Relaxed surfaces of Y2Te3O12 (Pbcn)

Miller indices refer to the conventional cell with roughly a = 13.8 Å, b = 9.9 Å, c = 10.1 Å. A slab's termination, or an adsorbate's site, needn't be the most stable one. Unless it was free, the lattice is the bulk crystal's, which may come from another functional.

A (100) slab (48 O, 12 Te and 8 Y atoms), relaxed in r2SCAN with the first 24 atoms held:
68
Lattice="10.0169 0 0 0 10.11 0 0 0 28.6613" pbc="T T F"
O 5.848 3.206 12.215
O 4.169 8.261 12.215
Y 7.502 4.716 12.512
Y 2.515 9.771 12.512
O 0.773 1.025 12.804
O 9.244 6.08 12.804
Te 9.003 1.273 12.896
Te 1.014 6.328 12.896
O 8.7 2.999 13.343
O 1.316 8.054 13.343
O 8.285 0.164 14.125
O 1.732 5.219 14.125
O 3.277 0.164 14.536
O 6.74 5.219 14.536
O 3.692 2.999 15.318
O 6.325 8.054 15.318
Te 3.995 1.273 15.766
Te 6.022 6.328 15.766
O 5.782 1.025 15.857
O 4.235 6.08 15.857
Y 2.494 4.716 16.15
Y 7.523 9.771 16.15
O 0.84 3.206 16.446
O 9.177 8.261 16.446
O 8.095 4.867 7.662
O 1.922 9.922 7.662
O 8.689 2.036 8.524
O 1.328 7.091 8.524
Te 8.921 3.827 8.843
Te 1.096 8.882 8.843
O 0.726 4.065 8.903
O 9.291 9.12 8.903
Y 7.621 0.329 9.369
Y 2.396 5.384 9.369
O 5.881 1.763 9.593
O 4.136 6.818 9.593
O 3.834 3.797 10.054
O 6.183 8.852 10.054
O 8.353 4.086 10.561
O 1.664 9.141 10.561
Te 4.838 2.522 10.864
Te 5.179 7.577 10.864
O 8.216 0.812 11.341
O 1.801 5.867 11.341
O 3.752 1.276 11.591
O 6.265 6.331 11.591
O 8.76 1.276 17.07
O 1.257 6.331 17.07
O 3.207 0.812 17.321
O 6.81 5.867 17.321
Te 9.846 2.522 17.797
Te 0.171 7.577 17.797
O 3.344 4.086 18.1
O 6.672 9.141 18.1
O 8.843 3.797 18.607
O 1.174 8.852 18.607
O 0.872 1.763 19.068
O 9.145 6.818 19.068
Y 2.612 0.329 19.292
Y 7.405 5.384 19.292
Te 3.913 3.827 19.818
O 5.735 4.065 19.758
Te 6.104 8.882 19.818
O 4.282 9.12 19.758
O 3.681 2.036 20.138
O 6.336 7.091 20.138
O 3.087 4.867 20.999
O 6.93 9.922 20.999

A (011) slab (96 O, 24 Te and 16 Y atoms), relaxed in r2SCAN with the first 58 atoms held:
136
Lattice="13.7718 0 0 0 14.2321 0 0 0 29.5232" pbc="T T F"
O 6.483 1.74 11.818
O 3.648 1.203 12.319
O 9.341 11.043 12.38
O 10.534 8.087 12.549
O 8.802 13.916 12.475
Y 8.51 8.98 12.737
Y 8.51 1.879 12.752
Te 11.764 6.794 12.82
O 8.213 4.116 12.864
O 7.588 6.972 12.945
O 6.483 9.912 12.885
Te 0 12.174 12.851
O 0.702 10.521 13.02
Te 6.886 5.319 13.114
O 13.369 7.582 13.081
Te 4.878 10.7 13.145
O 1.327 13.378 13.102
Y 1.624 1.383 13.214
Y 1.624 8.514 13.229
O 3.648 9.407 13.416
O 1.917 3.578 13.491
O 10.534 2.058 13.647
O 2.455 6.451 13.586
O 13.369 1.522 14.147
O 12.444 12.414 14.057
O 11.316 5.78 14.25
Te 2.008 5.011 14.586
O 4.969 11.782 14.589
O 7.588 1.652 14.758
O 6.184 5.135 14.766
Te 11.764 1.776 14.937
O 8.802 9.237 14.934
O 2.455 1.007 15.273
O 0.403 5.265 15.376
O 1.327 8.605 15.467
O 11.316 0.336 15.937
O 3.238 4.729 15.877
O 11.855 3.209 16.033
O 10.124 11.612 16.107
Y 12.148 5.404 16.31
Y 12.148 12.505 16.295
Te 6.886 1.467 16.409
O 12.444 7.641 16.422
Te 8.894 10.319 16.378
O 0.403 13.437 16.443
O 13.07 10.497 16.503
O 7.289 11.107 16.638
O 6.184 14.047 16.578
O 5.558 2.671 16.659
Te 0 8.845 16.672
Te 2.008 14.225 16.703
Y 5.262 4.908 16.771
Y 5.262 12.039 16.787
O 4.969 7.103 17.049
O 3.238 12.932 16.974
O 4.43 9.976 17.144
O 10.124 5.583 17.204
O 7.289 5.047 17.705
O 8.81 2.3 7.743
O 4.32 12.277 7.663
O 11.514 10.411 7.956
Te 12.919 9.139 8.146
O 1.388 7.965 8.185
O 1.505 1.685 8.44
O 3.387 11.939 8.451
O 12.217 7.56 8.889
O 12.878 0.043 9.013
O 10.183 4.671 8.983
Te 7.146 8.662 9.058
Te 8.916 3.352 9.173
O 12.746 3.057 9.307
O 3.416 6.034 9.287
O 5.867 10.023 9.25
Y 12.247 12.137 9.277
O 7.347 4.281 9.426
Y 12.253 5.274 9.386
Te 0.058 1.571 9.474
O 6.166 7.156 9.529
O 13.586 10.245 9.494
Te 1.865 6.93 9.595
Y 5.386 5.154 9.788
O 0.627 5.615 9.816
Y 5.386 12.056 9.758
O 4.965 0.04 9.956
O 4.529 3.008 10.044
O 10.27 12.645 10.105
O 7.422 12.361 10.458
O 8.145 8.939 10.579
O 9.269 2.432 10.711
Te 4.877 1.517 11.015
O 2.023 7.94 11.093
O 0.503 1.447 11.246
O 13.005 12.412 11.249
O 11.79 5.636 11.434
Te 8.98 12.493 11.371
O 4.426 11.687 11.69
O 5.509 5.111 11.95
O 8.262 1.676 17.573
O 9.346 9.332 17.833
O 1.982 1.15 18.089
Te 4.792 8.526 18.153
O 13.269 5.34 18.277
O 0.767 8.607 18.274
O 11.749 13.079 18.43
Te 8.895 5.27 18.508
O 4.503 4.355 18.812
O 5.627 12.08 18.944
O 6.35 8.658 19.065
O 3.502 8.374 19.418
O 9.243 3.779 19.48
O 8.807 6.747 19.567
O 13.145 1.172 19.708
Y 8.386 1.633 19.736
Y 8.386 8.963 19.766
Te 11.906 14.088 19.928
Te 13.714 5.216 20.049
O 0.185 10.774 20.029
O 7.606 13.863 19.994
Y 1.519 1.513 20.138
O 6.424 2.506 20.097
O 10.356 0.753 20.236
O 1.026 3.73 20.216
Y 1.525 8.882 20.246
O 7.905 10.996 20.273
Te 4.856 3.435 20.35
O 3.589 2.116 20.54
O 0.894 6.743 20.51
Te 6.626 12.357 20.465
O 1.555 13.459 20.634
O 12.266 5.102 21.083
O 10.385 9.08 21.072
O 12.384 13.053 21.338
Te 0.853 11.88 21.377
O 2.258 10.608 21.568
O 4.962 4.487 21.78
O 9.452 8.741 21.86
